Relaxed point defects in YTa7O19 (P-6c2)

Each is one defect in a periodic cell, named by the atoms that it adds and removes. Nearby atoms may have rearranged, and its site needn't be the most stable one. Unless it was free, the lattice is the bulk crystal's, which may come from another functional.

One interstitial F atom (FO114Ta42Y6, charge -1), relaxed in r2SCAN:
163
Lattice="9.3167 5.379 0 0 10.758 0 0 0 19.904" pbc="T T T"
Y 0.021 10.76 0.01
Y 6.137 10.787 0.007
Ta 6.227 14.337 0.027
Y 3.067 5.168 0.113
F 3.147 3.105 1.063
O 5.224 4.87 1.132
O 2.519 7.378 1.118
O 8.707 7.425 1.097
O 4.736 9.222 1.118
O 2.062 10.214 1.093
O 8.065 10.258 1.106
O 7.886 14.598 1.099
O 1.21 4.248 1.229
O 5.685 12.788 1.155
O 0.015 0.017 2.578
O 3.098 5.339 2.588
O 6.195 10.728 2.701
Ta 2.055 3.592 2.918
O 1.579 1.748 2.952
O 4.713 7.129 3.042
Ta 5.089 5.197 3.124
O 7.03 5.774 3.077
O 0.684 6.001 3.111
Ta 2.213 7.15 3.09
Ta 8.467 7.188 3.099
O 6.973 8.432 3.063
O 0.808 8.582 3.056
Ta 5.11 9.067 3.101
Ta 2.004 10.541 3.079
Ta 8.212 10.641 3.089
O 3.856 11.237 3.057
O 7.745 12.576 3.053
Ta 8.195 14.542 3.106
Ta 5.376 12.542 3.152
O 3.969 3.151 3.336
O 0.026 3.604 3.32
O 3.134 8.924 3.313
O 6.242 14.34 3.356
O 2.054 3.981 4.873
O 4.804 5.198 5.011
O 2.519 6.925 4.971
O 8.721 6.919 4.974
O 5.17 9.404 4.986
O 1.69 10.534 4.975
O 7.857 10.508 4.973
O 5.644 12.267 5.021
O 8.323 14.805 4.997
O 9.315 8.949 6.643
Ta 1.987 3.777 6.73
O 3.105 8.973 6.655
O 6.239 14.342 6.655
O 0.802 5.783 6.841
Ta 2.264 7.168 6.838
Ta 8.467 7.156 6.848
Ta 8.195 10.592 6.838
O 1.579 1.814 6.878
O 3.891 3.139 6.873
Ta 5.115 5.232 6.874
O 6.986 5.856 6.924
O 4.669 7.176 6.944
O 0.762 8.433 6.918
O 6.991 8.5 6.906
Ta 5.1 9.104 6.861
Ta 2.013 10.657 6.85
O 3.886 11.234 6.925
O 7.793 12.529 6.925
Ta 5.355 12.563 6.87
Ta 8.23 14.461 6.867
O 3.113 5.372 7.33
O 0.021 10.742 7.338
O 6.213 10.747 7.373
O 1.647 3.847 8.814
O 2.52 7.391 8.843
O 8.747 7.391 8.839
O 2.056 10.245 8.841
O 8.285 10.248 8.84
O 5.163 4.869 8.862
O 4.747 9.224 8.853
O 5.637 12.789 8.855
O 7.861 14.615 8.851
Ta 0.046 3.578 9.907
Y 3.101 5.356 9.929
Ta 3.103 8.948 9.943
Y 6.226 10.743 9.94
Y 0.009 10.755 9.957
Ta 6.22 14.342 9.966
O 7.687 9.226 11.042
O 0.593 2.026 11.055
O 4.573 3.84 11.059
O 1.07 4.855 11.052
O 7.272 4.864 11.061
O 3.684 7.396 11.056
O 1.465 9.223 11.053
O 4.157 10.236 11.053
O 6.807 12.783 11.058
O 0.004 10.749 12.55
O 6.212 10.748 12.542
O 3.108 5.366 12.556
Ta 0.861 1.783 13.049
O 2.334 3.11 12.997
Ta 1.122 5.223 13.042
O 5.455 5.832 12.998
O 1.537 7.165 12.992
Ta 3.977 7.153 13.047
O 7.758 7.155 12.988
O 5.444 8.487 12.977
Ta 1.125 9.099 13.047
Ta 7.33 9.082 13.004
Ta 4.226 10.6 13.036
O 2.338 11.209 12.99
O 8.562 11.23 12.979
O 4.641 12.538 12.989
Ta 7.081 12.534 13.047
O 8.541 13.889 13.001
Ta 4.22 3.714 13.051
Ta 7.34 5.206 13.061
O 9.315 8.961 13.246
O 3.112 8.953 13.25
O 6.211 14.331 13.25
O 0.626 1.551 14.927
O 4.146 4.036 14.924
O 1.441 5.125 14.915
O 7.663 5.14 14.933
O 3.729 6.924 14.919
O 1.034 9.423 14.924
O 7.238 9.432 14.894
O 4.538 10.515 14.916
O 6.833 12.306 14.92
O 3.099 8.945 16.581
O 9.301 8.961 16.573
O 6.21 14.342 16.576
Ta 0.853 1.791 16.821
Ta 4.219 3.707 16.813
Ta 1.113 5.222 16.799
Ta 7.326 5.227 16.821
Ta 3.961 7.148 16.815
O 5.428 8.501 16.827
Ta 1.115 9.102 16.811
Ta 7.309 9.108 16.764
Ta 4.212 10.589 16.797
O 8.543 11.223 16.849
Ta 7.069 12.548 16.807
O 2.33 3.097 16.854
O 5.453 5.851 16.855
O 1.529 7.161 16.854
O 7.745 7.17 16.852
O 2.326 11.2 16.86
O 4.63 12.539 16.857
O 8.542 13.88 16.856
O 3.096 5.355 17.254
O 6.195 10.758 17.254
O 9.315 16.133 17.303
O 0.549 2.045 18.8
O 4.623 3.873 18.771
O 1.043 4.789 18.751
O 7.281 4.859 18.798
O 3.69 7.387 18.782
O 1.466 9.209 18.794
O 7.601 9.266 18.773
O 4.149 10.211 18.781
O 6.775 12.782 18.785
Ta 3.11 8.906 19.897
Ta 9.194 8.997 19.886

One interstitial F atom (FO114Ta42Y6, charge +1), loosely relaxed in r2SCAN:
163
Lattice="9.3167 5.379 0 0 10.758 0 0 0 19.904" pbc="T T T"
Y 3.174 5.429 0.02
Ta 3.136 8.968 0.01
Ta 6.146 14.23 0.108
O 1.642 3.854 1.112
O 2.549 7.414 1.124
F 8.672 7.452 1.114
O 4.765 9.227 1.128
O 8.28 10.227 1.12
O 2.083 10.255 1.108
O 5.567 12.721 1.117
O 7.791 14.628 1.122
O 5.11 4.814 1.164
O 9.297 5.408 2.542
O 3.098 5.372 2.648
O 6.222 10.745 2.639
O 0.762 5.88 3.049
O 0.787 8.57 3.047
O 7.795 12.576 3.043
O 1.492 1.778 3.067
O 3.839 3.074 3.085
Ta 1.987 3.718 3.111
Ta 5.094 5.223 3.14
O 7.006 5.789 3.096
Ta 2.249 7.179 3.116
O 4.683 7.151 3.064
O 6.983 8.425 3.067
Ta 5.126 9.076 3.115
Ta 1.97 10.575 3.103
Ta 8.217 10.655 3.106
O 3.845 11.218 3.077
Ta 8.174 14.526 3.108
Ta 8.49 7.155 3.236
Ta 5.316 12.508 3.171
O 3.128 8.955 3.324
O 9.309 8.969 3.292
O 6.185 14.311 3.312
O 2.052 4.058 4.983
O 4.755 5.127 5.007
O 2.474 6.938 4.989
O 8.679 6.913 5.036
O 5.193 9.435 4.984
O 1.648 10.531 4.985
O 7.893 10.528 4.978
O 5.585 12.299 5.014
O 8.273 14.822 4.988
O 3.095 8.97 6.647
O 6.202 3.599 6.665
O 9.311 8.963 6.652
O 1.553 1.799 6.933
O 3.848 3.098 6.932
Ta 1.983 3.743 6.868
Ta 5.1 5.271 6.885
O 0.766 5.838 6.917
O 6.977 5.864 6.938
Ta 2.227 7.179 6.871
O 4.678 7.194 6.916
O 0.756 8.497 6.92
O 6.977 8.524 6.937
Ta 5.075 9.144 6.87
Ta 1.98 10.627 6.869
Ta 8.192 10.621 6.87
O 3.878 11.207 6.921
Ta 5.335 12.571 6.909
O 7.772 12.559 6.921
Ta 8.192 14.493 6.874
Ta 8.439 7.197 6.955
O 3.106 5.386 7.364
O 9.309 5.381 7.372
O 6.207 10.772 7.371
O 1.638 3.867 8.853
O 5.159 4.884 8.858
O 2.529 7.422 8.852
O 8.713 7.419 8.888
O 4.746 9.244 8.858
O 2.057 10.255 8.853
O 8.275 10.257 8.852
O 5.622 12.803 8.872
O 7.848 14.624 8.86
Y 3.126 5.402 9.945
Ta 0.018 3.614 9.975
Ta 6.226 3.608 9.984
Ta 3.113 8.979 9.964
Y 0.016 10.756 9.978
Y 6.215 10.774 9.978
O 0.612 2.057 11.059
O 4.578 3.884 11.079
O 1.072 4.912 11.057
O 7.272 4.896 11.071
O 3.703 7.421 11.069
O 1.467 9.245 11.064
O 7.695 9.259 11.067
O 4.164 10.263 11.066
O 6.807 12.821 11.076
O 0.011 0.025 12.542
O 3.122 5.405 12.586
O 6.22 10.787 12.551
O 2.361 3.093 12.983
Ta 1.113 5.304 13.018
O 5.519 5.932 12.991
O 1.484 7.211 12.994
Ta 4.035 7.184 13.047
O 7.818 7.207 13.018
O 5.465 8.561 13.013
O 2.34 11.211 13.004
O 8.538 11.249 12.995
O 4.672 12.554 13.014
O 8.527 13.945 13.038
Ta 0.864 1.81 13.052
Ta 4.199 3.709 13.051
Ta 7.358 5.246 13.066
Ta 1.132 9.145 13.056
Ta 7.365 9.15 13.054
Ta 4.239 10.601 13.062
Ta 7.056 12.587 13.08
O 0.04 3.631 13.254
O 6.199 3.629 13.28
O 3.12 8.96 13.259
O 0.686 1.608 14.948
O 4.139 4.076 14.93
O 1.475 5.171 14.903
O 3.762 6.952 14.925
O 1.069 9.494 14.932
O 7.285 9.488 14.927
O 4.546 10.55 14.944
O 6.841 12.315 14.948
O 7.669 5.197 14.955
O 3.145 9.009 16.607
O 6.25 14.337 16.576
O 0.019 3.639 16.663
Ta 1.192 5.243 16.749
O 7.831 7.217 16.745
Ta 0.842 1.828 16.823
Ta 4.263 3.761 16.802
Ta 7.327 5.272 16.81
O 5.452 5.832 16.847
O 1.637 7.196 16.829
Ta 3.969 7.198 16.803
Ta 1.155 9.139 16.8
Ta 7.326 9.116 16.789
Ta 4.221 10.682 16.817
Ta 7.16 12.556 16.823
O 8.628 13.857 16.791
O 2.316 3.207 16.884
O 5.487 8.458 16.864
O 2.319 11.25 16.903
O 8.621 11.264 16.861
O 4.575 12.595 16.879
O 0.002 0.026 17.343
O 3.14 5.398 17.334
O 6.216 10.777 17.255
O 7.503 4.367 18.679
O 4.65 3.899 18.8
O 1.066 5.014 18.829
O 3.731 7.423 18.812
O 1.487 9.224 18.803
O 7.687 9.265 18.791
O 4.186 10.249 18.8
O 6.775 12.721 18.81
O 0.589 2.085 18.875
O 7.229 5.769 19.029
Ta 0.081 3.747 19.809
Y 0.057 10.713 19.857
Y 6.215 10.709 19.89

One interstitial F atom (FO114Ta42Y6, atomic moments summing to 0.9 μB), loosely relaxed in r2SCAN:
163
Lattice="9.3167 5.379 0 0 10.758 0 0 0 19.904" pbc="T T T"
Y 3.139 5.321 0.034
Y 0.02 10.736 0.016
Y 6.144 10.79 0.028
Ta 6.228 14.341 0.016
F 2.891 3.212 0.922
O 5.202 4.877 1.12
O 2.529 7.39 1.113
O 8.741 7.432 1.108
O 4.736 9.226 1.115
O 2.065 10.219 1.102
O 8.166 10.247 1.102
O 5.632 12.799 1.132
O 7.878 14.603 1.104
O 1.188 4.296 1.286
O 0.014 0.022 2.59
O 3.1 5.341 2.591
O 6.217 10.739 2.632
O 1.603 1.771 2.97
O 4.684 7.149 3.041
Ta 2.05 3.635 3.052
Ta 5.095 5.219 3.114
O 7.012 5.803 3.066
O 0.71 5.961 3.087
Ta 2.239 7.158 3.095
Ta 8.451 7.191 3.103
O 6.968 8.454 3.055
O 0.804 8.563 3.052
Ta 5.1 9.099 3.101
Ta 2.002 10.561 3.09
Ta 8.215 10.638 3.101
O 3.888 11.201 3.057
Ta 5.386 12.542 3.139
O 7.753 12.571 3.055
Ta 8.203 14.532 3.108
O 3.947 3.118 3.249
O 0.018 3.598 3.349
O 3.124 8.936 3.326
O 6.236 14.346 3.323
O 2.07 4.014 4.922
O 4.795 5.172 4.997
O 2.505 6.916 4.973
O 8.716 6.917 4.973
O 5.182 9.424 4.982
O 1.684 10.54 4.976
O 7.856 10.518 4.974
O 5.636 12.279 5.008
O 8.307 14.81 4.992
O 0.004 3.568 6.635
O 3.103 8.969 6.644
O 6.236 14.342 6.655
Ta 1.99 3.763 6.805
Ta 2.259 7.166 6.846
Ta 8.458 7.157 6.849
Ta 8.198 10.59 6.847
O 1.589 1.809 6.895
O 3.89 3.134 6.888
Ta 5.112 5.232 6.871
O 0.798 5.787 6.872
O 6.98 5.859 6.921
O 4.669 7.175 6.925
O 0.76 8.435 6.915
O 6.992 8.506 6.907
Ta 5.096 9.108 6.859
Ta 2.014 10.65 6.857
O 3.891 11.226 6.92
O 7.787 12.529 6.923
Ta 5.362 12.559 6.87
Ta 8.227 14.461 6.868
O 3.117 5.374 7.347
O 0.019 10.743 7.336
O 6.215 10.748 7.372
O 1.65 3.843 8.828
O 2.525 7.395 8.844
O 8.75 7.395 8.836
O 4.745 9.226 8.848
O 2.057 10.242 8.84
O 8.285 10.246 8.843
O 7.86 14.613 8.847
O 5.166 4.869 8.858
O 5.634 12.788 8.853
Ta 0.03 3.576 9.92
Y 3.112 5.364 9.945
Ta 3.105 8.948 9.947
Y 6.216 10.751 9.936
Y 0.007 10.746 9.953
Ta 6.219 14.34 9.965
O 7.68 9.217 11.037
O 0.592 2.022 11.052
O 4.576 3.841 11.061
O 1.066 4.85 11.054
O 7.273 4.859 11.061
O 3.69 7.395 11.058
O 1.467 9.22 11.055
O 4.161 10.236 11.054
O 6.803 12.781 11.06
O 6.214 10.744 12.544
O 3.109 5.364 12.555
O 0.007 10.743 12.552
Ta 0.867 1.781 13.033
O 2.334 3.114 12.999
Ta 1.123 5.215 13.041
O 5.451 5.824 13.003
O 1.543 7.158 12.996
Ta 3.976 7.15 13.045
O 7.755 7.15 12.98
O 5.446 8.48 12.981
Ta 1.125 9.092 13.046
Ta 7.328 9.073 12.992
Ta 4.227 10.602 13.036
O 2.342 11.212 12.99
O 8.566 11.225 12.978
O 4.642 12.538 12.997
Ta 7.085 12.529 13.047
O 8.545 13.881 13.002
Ta 4.226 3.715 13.053
Ta 7.342 5.202 13.059
O 9.314 8.954 13.245
O 3.114 8.952 13.251
O 6.215 14.325 13.258
O 0.621 1.55 14.918
O 4.143 4.041 14.929
O 1.43 5.12 14.927
O 7.668 5.133 14.93
O 3.721 6.919 14.923
O 1.041 9.411 14.927
O 7.244 9.426 14.89
O 4.545 10.51 14.919
O 6.848 12.295 14.926
O 3.098 8.945 16.6
O 9.301 8.947 16.609
O 6.217 14.336 16.576
Ta 7.306 9.107 16.739
Ta 0.86 1.769 16.791
O 2.326 3.104 16.846
Ta 4.224 3.701 16.812
Ta 1.124 5.201 16.803
Ta 7.322 5.23 16.814
O 5.449 5.849 16.849
Ta 3.96 7.147 16.806
O 7.737 7.168 16.838
O 5.425 8.503 16.82
Ta 1.111 9.085 16.809
Ta 4.222 10.586 16.795
Ta 7.076 12.54 16.811
O 1.539 7.144 16.866
O 2.339 11.209 16.852
O 8.548 11.196 16.872
O 4.639 12.536 16.862
O 8.552 13.853 16.86
O 3.101 5.353 17.293
O 0 10.743 17.28
O 6.204 10.749 17.269
O 0.542 2.006 18.792
O 4.637 3.885 18.764
O 1.065 4.757 18.793
O 7.29 4.86 18.792
O 3.704 7.389 18.793
O 1.466 9.217 18.795
O 7.568 9.216 18.793
O 4.158 10.229 18.791
O 6.782 12.779 18.795
Ta 9.159 8.941 19.799
Ta 3.112 8.933 19.894

One interstitial B atom (BO114Ta42Y6, charge +3), loosely relaxed in r2SCAN:
163
Lattice="9.3167 5.379 0 0 10.758 0 0 0 19.904" pbc="T T T"
Ta 3.121 8.972 0.004
O 1.627 3.906 1.14
O 5.145 4.885 1.091
O 2.525 7.418 1.14
O 8.754 7.437 1.112
O 4.756 9.284 1.141
O 2.077 10.273 1.126
O 8.24 10.264 1.133
O 5.565 12.733 1.106
O 7.907 14.4 1.095
O 0.018 0.027 2.54
O 3.11 5.427 2.689
O 6.211 10.8 2.698
O 0.711 5.86 3.017
O 7.042 8.521 3.013
Ta 5.244 12.563 3.003
Ta 8.161 14.639 2.954
O 1.511 1.8 3.076
O 3.829 3.121 3.061
Ta 1.977 3.768 3.103
Ta 5.098 5.24 3.08
O 7.076 5.74 3.059
Ta 2.141 7.197 3.098
O 4.846 7.158 3.061
Ta 8.522 7.193 3.092
O 0.718 8.57 3.068
Ta 5.132 9.071 3.099
Ta 8.173 10.545 3.121
Ta 1.986 10.592 3.107
O 6.2 14.312 3.054
O 3.827 11.27 3.193
O 3.124 8.943 3.288
O 0.016 3.594 3.394
O 7.842 12.54 3.626
O 2.087 4.121 4.976
O 4.899 5.043 4.976
O 8.671 6.863 4.976
O 2.439 6.976 4.976
O 5.18 9.427 4.976
O 7.802 10.344 4.976
O 1.572 10.469 4.976
O 5.902 12.633 4.975
B 7.374 12.977 4.975
O 7.841 14.397 4.976
O 7.84 12.54 6.326
O 0.016 3.594 6.558
O 3.124 8.943 6.663
Ta 1.977 3.768 6.848
Ta 8.174 10.545 6.83
Ta 1.987 10.593 6.844
O 3.828 11.27 6.758
O 1.513 1.8 6.876
O 3.83 3.122 6.891
Ta 5.098 5.241 6.871
O 7.076 5.741 6.891
O 0.711 5.86 6.933
Ta 2.141 7.198 6.853
O 4.846 7.159 6.891
Ta 8.522 7.194 6.858
O 7.041 8.522 6.94
O 0.718 8.569 6.885
Ta 5.132 9.072 6.852
Ta 5.245 12.564 6.947
O 6.2 14.313 6.897
Ta 8.161 14.639 6.997
O 3.11 5.427 7.264
O 6.211 10.799 7.256
O 0.018 0.028 7.409
O 1.627 3.905 8.811
O 2.525 7.419 8.81
O 8.755 7.437 8.838
O 4.755 9.284 8.81
O 2.077 10.276 8.825
O 8.242 10.266 8.818
O 5.566 12.734 8.845
O 5.147 4.889 8.861
O 7.907 14.402 8.855
Ta 3.119 8.972 9.948
Y 0.068 0.042 10.031
Ta 0 3.611 9.958
Ta 6.167 3.589 10.013
Y 3.093 5.41 9.985
Y 6.21 10.729 10.031
O 4.544 3.819 11.048
O 7.259 4.866 10.993
O 3.69 7.421 11.045
O 1.492 9.245 11.047
O 0.606 2.056 11.051
O 1.055 4.88 11.056
O 7.687 9.236 11.059
O 4.165 10.233 11.063
O 6.762 12.785 11.052
O 3.11 5.38 12.537
O 9.316 5.382 12.505
O 6.214 10.755 12.549
O 2.328 3.123 13.013
Ta 7.34 5.212 13.049
O 5.462 5.84 12.966
O 1.54 7.185 12.99
Ta 3.986 7.166 13.049
O 7.775 7.162 12.991
O 5.452 8.489 12.993
O 2.324 11.209 12.999
O 8.562 11.253 12.992
O 4.628 12.549 13.004
O 8.532 13.918 12.987
Ta 0.853 1.8 13.056
Ta 4.206 3.718 13.061
Ta 1.12 5.247 13.054
Ta 1.132 9.115 13.051
Ta 7.326 9.09 13.056
Ta 4.218 10.614 13.059
Ta 7.085 12.548 13.054
O 6.204 3.584 13.227
O 0 3.601 13.263
O 3.116 8.962 13.271
O 0.611 1.542 14.928
O 4.15 4.067 14.927
O 1.458 5.163 14.928
O 7.631 5.157 14.928
O 3.76 6.921 14.928
O 1.018 9.437 14.928
O 7.244 9.439 14.927
O 4.568 10.521 14.927
O 6.834 12.329 14.927
O 0 3.601 16.592
O 6.204 3.585 16.628
O 3.117 8.962 16.584
Ta 0.853 1.8 16.8
O 2.328 3.123 16.841
Ta 4.206 3.717 16.793
Ta 1.121 5.247 16.801
Ta 7.34 5.212 16.807
Ta 3.987 7.166 16.806
Ta 1.132 9.115 16.805
Ta 7.327 9.091 16.799
Ta 4.219 10.614 16.797
Ta 7.085 12.548 16.801
O 5.463 5.841 16.889
O 1.54 7.185 16.866
O 7.776 7.162 16.865
O 5.452 8.49 16.862
O 2.324 11.209 16.855
O 8.563 11.254 16.861
O 4.628 12.549 16.85
O 8.532 13.919 16.868
O 3.11 5.381 17.317
O 6.214 10.756 17.305
O -0.001 0.004 17.35
O 0.609 2.057 18.805
O 4.544 3.82 18.806
O 1.055 4.881 18.8
O 3.692 7.422 18.81
O 1.493 9.247 18.809
O 7.688 9.238 18.796
O 4.166 10.234 18.792
O 6.762 12.785 18.803
O 7.26 4.866 18.863
Y 0.069 0.043 19.825
Ta 6.166 3.588 19.842
Y 6.21 10.728 19.822
Ta 0.001 3.611 19.898
Y 3.093 5.409 19.869

One interstitial B atom (BO114Ta42Y6, charge +1), loosely relaxed in r2SCAN:
163
Lattice="9.3167 5.379 0 0 10.758 0 0 0 19.904" pbc="T T T"
O 1.617 3.933 1.147
O 5.153 4.905 1.11
O 2.553 7.447 1.119
O 8.726 7.532 1.122
O 4.773 9.328 1.112
O 2.11 10.309 1.103
O 8.28 10.369 1.115
O 7.869 14.567 1.081
O 5.633 12.802 1.151
O 0.045 0.082 2.505
O 3.135 5.462 2.653
O 6.232 10.845 2.664
O 0.719 5.899 2.986
O 7.079 5.875 2.983
O 4.885 7.272 3.023
O 0.723 8.585 3.01
Ta 8.198 10.565 3.036
O 1.507 1.857 3.061
O 3.825 3.088 3.066
Ta 2.021 3.808 3.117
Ta 5.128 5.382 3.075
Ta 2.126 7.247 3.066
Ta 8.546 7.247 3.108
O 7.089 8.673 3.087
Ta 5.11 9.203 3.102
Ta 2.016 10.654 3.08
Ta 5.331 12.641 3.063
Ta 8.167 14.713 3.092
O 6.188 3.673 3.231
O 3.896 11.264 3.158
O 3.125 8.979 3.274
O 7.737 12.638 3.427
O 0.03 3.675 3.483
O 4.827 5.169 4.946
O 2.464 6.932 4.919
O 1.633 10.509 4.929
B 7.471 12.432 4.92
O 8.266 15.02 4.912
O 2.128 4.1 4.983
O 8.665 6.919 4.956
O 5.19 9.465 4.979
O 5.955 12.368 5.009
O 7.912 11.008 5.068
O 9.283 8.903 6.519
O 3.03 8.955 6.634
Ta 8.216 14.092 6.647
O 6.211 14.306 6.68
O 3.823 3.055 6.846
Ta 5.127 5.226 6.844
Ta 2.289 7.078 6.819
O 0.738 8.276 6.787
Ta 1.904 10.62 6.822
O 3.852 11.187 6.788
O 1.528 1.769 6.904
Ta 1.927 3.746 6.859
O 6.847 6.013 6.913
Ta 8.424 7.098 6.853
O 4.561 7.174 6.872
O 6.988 8.581 6.894
Ta 5.002 9.118 6.852
O 0.823 5.668 6.953
Ta 8.135 10.446 7.027
Ta 5.267 12.547 6.978
O 9.242 16.03 7.224
O 3.14 5.314 7.369
O 6.122 10.705 7.408
O 7.753 12.336 7.357
O 5.168 4.857 8.837
O 8.749 7.348 8.814
O 2.484 7.376 8.828
O 4.688 9.19 8.841
O 2.004 10.199 8.789
O 7.826 14.529 8.8
O 1.634 3.767 8.854
O 8.27 10.144 8.925
O 5.463 12.761 8.884
Y 9.274 16.034 9.831
Y 3.114 5.335 9.94
Ta 3.057 8.91 9.935
Ta 6.264 14.347 9.914
Ta 0.038 3.48 10.013
Y 6.175 10.71 9.993
O 7.274 4.85 11.045
O 1.427 9.218 11.045
O 4.131 10.208 11.045
O 6.794 12.763 11.027
O 0.581 1.933 11.066
O 4.571 3.862 11.064
O 1.066 4.805 11.065
O 3.662 7.38 11.053
O 7.675 9.145 11.073
O 6.207 10.725 12.512
O 3.093 5.355 12.573
O 9.303 16.105 12.616
O 2.335 3.076 12.998
Ta 4.209 3.681 13.01
Ta 1.109 5.211 13.049
Ta 7.323 5.204 13.049
O 5.457 5.853 12.98
O 1.508 7.146 12.99
Ta 3.97 7.139 13.041
O 7.748 7.148 13.025
O 5.425 8.501 13.003
Ta 1.102 9.076 13.042
Ta 7.329 9.074 13.04
Ta 4.22 10.564 13.025
O 2.34 11.195 13.009
O 8.533 11.187 12.982
O 4.661 12.512 12.972
Ta 7.057 12.526 13.017
O 8.527 13.853 12.99
Ta 0.86 1.747 13.065
O 3.09 8.934 13.247
O 0.006 3.555 13.256
O 6.201 14.327 13.252
O 4.149 4.052 14.911
O 1.441 5.138 14.929
O 7.653 5.143 14.936
O 3.73 6.939 14.929
O 1.027 9.413 14.932
O 7.262 9.438 14.932
O 4.564 10.509 14.911
O 6.844 12.319 14.92
O 0.623 1.549 14.951
O 0.016 3.611 16.633
O 6.214 3.614 16.618
O 3.113 8.979 16.603
Ta 0.875 1.808 16.812
Ta 4.22 3.74 16.779
Ta 1.128 5.269 16.8
Ta 7.347 5.253 16.802
O 5.474 5.886 16.85
Ta 3.995 7.189 16.798
Ta 1.125 9.132 16.809
Ta 7.343 9.133 16.798
Ta 4.238 10.623 16.777
O 4.657 12.563 16.827
Ta 7.073 12.575 16.786
O 2.345 3.13 16.861
O 1.53 7.2 16.868
O 7.777 7.198 16.875
O 5.452 8.538 16.856
O 2.344 11.228 16.854
O 8.556 11.252 16.858
O 8.538 13.923 16.877
O 0.009 0.024 17.347
O 3.119 5.405 17.285
O 6.221 10.783 17.311
O 0.623 2.065 18.828
O 4.569 3.88 18.793
O 1.089 4.909 18.796
O 7.252 4.928 18.822
O 3.713 7.437 18.801
O 1.484 9.257 18.82
O 7.691 9.283 18.82
O 4.171 10.273 18.781
O 6.763 12.823 18.802
Y 6.205 10.794 19.83
Y 0.026 0.018 19.899
Ta 0.027 3.619 19.867
Ta 6.224 3.637 19.874
Y 3.126 5.416 19.88
Ta 3.138 9.002 19.889

One interstitial B atom (BO114Ta42Y6, charge +2, atomic moments summing to 0.8 μB), loosely relaxed in r2SCAN:
163
Lattice="9.3167 5.379 0 0 10.758 0 0 0 19.904" pbc="T T T"
Ta 3.104 8.954 0
Y 0.028 10.74 0.001
O 1.613 3.898 1.138
O 5.145 4.86 1.127
O 2.536 7.399 1.123
O 8.742 7.47 1.115
O 4.753 9.27 1.105
O 2.07 10.258 1.105
O 8.281 10.33 1.069
O 5.574 12.764 1.108
O 7.842 14.488 1.135
O 9.311 5.38 2.551
O 6.223 10.823 2.621
O 3.116 5.41 2.688
O 0.715 5.827 3
O 7.048 5.808 3.035
O 4.832 7.218 3.046
O 0.711 8.528 3.041
O 7.047 8.599 3.014
Ta 8.188 10.504 2.978
Ta 5.213 12.584 3.003
O 1.464 1.799 3.066
O 3.762 3.042 3.071
Ta 1.953 3.768 3.106
Ta 5.119 5.326 3.093
Ta 2.144 7.185 3.097
Ta 8.508 7.18 3.098
Ta 5.095 9.16 3.085
Ta 1.956 10.572 3.098
O 3.843 11.192 3.104
Ta 8.136 14.595 3.111
O 6.171 3.567 3.252
O 3.104 8.933 3.272
O 9.301 8.991 3.468
O 7.817 12.539 3.647
O 2.102 4.119 4.973
O 4.844 5.142 4.973
O 8.647 6.905 4.976
O 2.414 6.979 4.977
O 5.171 9.44 4.976
O 1.665 10.502 4.981
O 7.695 10.657 4.974
B 7.293 12.073 4.972
O 5.82 12.275 4.967
O 8.266 14.934 4.976
O 7.793 12.534 6.312
O 9.302 8.983 6.484
O 6.185 3.579 6.692
O 3.097 8.949 6.684
Ta 1.96 3.785 6.84
O 3.851 11.224 6.841
Ta 8.148 14.597 6.842
O 1.493 1.815 6.889
O 3.791 3.08 6.877
Ta 5.112 5.317 6.857
O 0.722 5.807 6.94
O 7.04 5.818 6.922
Ta 2.138 7.196 6.858
O 4.826 7.218 6.9
Ta 8.5 7.178 6.855
O 0.682 8.483 6.925
O 7.046 8.597 6.939
Ta 5.092 9.152 6.86
Ta 1.979 10.615 6.861
Ta 5.239 12.596 6.937
Ta 8.189 10.497 6.967
O 3.114 5.423 7.272
O 6.22 10.817 7.326
O 0.006 0.005 7.38
O 1.617 3.899 8.815
O 5.148 4.863 8.825
O 2.535 7.405 8.83
O 8.753 7.466 8.833
O 4.751 9.275 8.844
O 2.07 10.267 8.845
O 5.596 12.771 8.834
O 7.847 14.51 8.819
O 8.283 10.33 8.879
Ta 0.037 3.568 10.003
Ta 6.208 3.615 9.979
Y 3.112 5.396 9.967
Ta 3.109 8.956 9.951
Y 0.028 10.743 9.96
Y 6.189 10.752 10.028
O 0.636 2.023 11.038
O 7.266 4.891 11.016
O 1.468 9.223 11.042
O 7.693 9.224 11.042
O 6.773 12.804 11.046
O 4.56 3.866 11.063
O 1.095 4.869 11.074
O 3.695 7.405 11.065
O 4.15 10.238 11.065
O 0.005 10.758 12.507
O 6.221 10.762 12.52
O 3.122 5.382 12.604
O 2.358 3.058 12.998
Ta 7.354 5.228 13.049
O 5.52 5.917 12.975
O 1.478 7.188 12.991
O 7.816 7.184 12.993
O 5.462 8.543 13.001
Ta 1.128 9.119 13.047
Ta 7.365 9.128 13.047
O 2.329 11.177 13.008
O 8.528 11.216 12.995
O 4.668 12.526 13.002
Ta 7.058 12.568 13.045
O 8.519 13.919 12.987
Ta 0.858 1.778 13.055
Ta 4.193 3.683 13.057
Ta 1.119 5.277 13.061
Ta 4.033 7.164 13.057
Ta 4.233 10.577 13.053
O 0.036 3.599 13.24
O 6.195 3.61 13.232
O 3.112 8.937 13.263
O 0.631 1.54 14.926
O 4.15 4.035 14.932
O 1.449 5.151 14.932
O 7.652 5.165 14.929
O 3.775 6.93 14.932
O 1.012 9.426 14.927
O 7.278 9.443 14.924
O 4.575 10.503 14.925
O 6.831 12.34 14.925
O 0.052 3.605 16.619
O 6.177 3.62 16.63
O 3.107 8.916 16.596
Ta 0.844 1.769 16.799
Ta 4.17 3.657 16.806
Ta 7.363 5.22 16.809
Ta 1.107 5.304 16.802
Ta 4.063 7.157 16.808
O 5.464 8.565 16.848
Ta 1.125 9.128 16.808
Ta 7.382 9.143 16.8
Ta 4.233 10.551 16.796
O 2.318 11.149 16.838
O 4.683 12.51 16.849
Ta 7.034 12.575 16.804
O 2.367 3.012 16.867
O 5.553 5.953 16.896
O 1.428 7.196 16.875
O 7.841 7.189 16.856
O 8.504 11.203 16.856
O 8.499 13.935 16.861
O 3.121 5.38 17.236
O 6.218 10.761 17.339
O 0.003 10.755 17.361
O 0.642 2.02 18.822
O 4.553 3.865 18.791
O 1.097 4.871 18.78
O 7.264 4.891 18.849
O 3.695 7.397 18.788
O 1.464 9.216 18.816
O 7.694 9.222 18.811
O 4.145 10.234 18.79
O 6.772 12.804 18.81
Ta 0.033 3.562 19.847
Y 6.183 10.749 19.818
Ta 6.206 3.612 19.877
Y 3.11 5.394 19.891
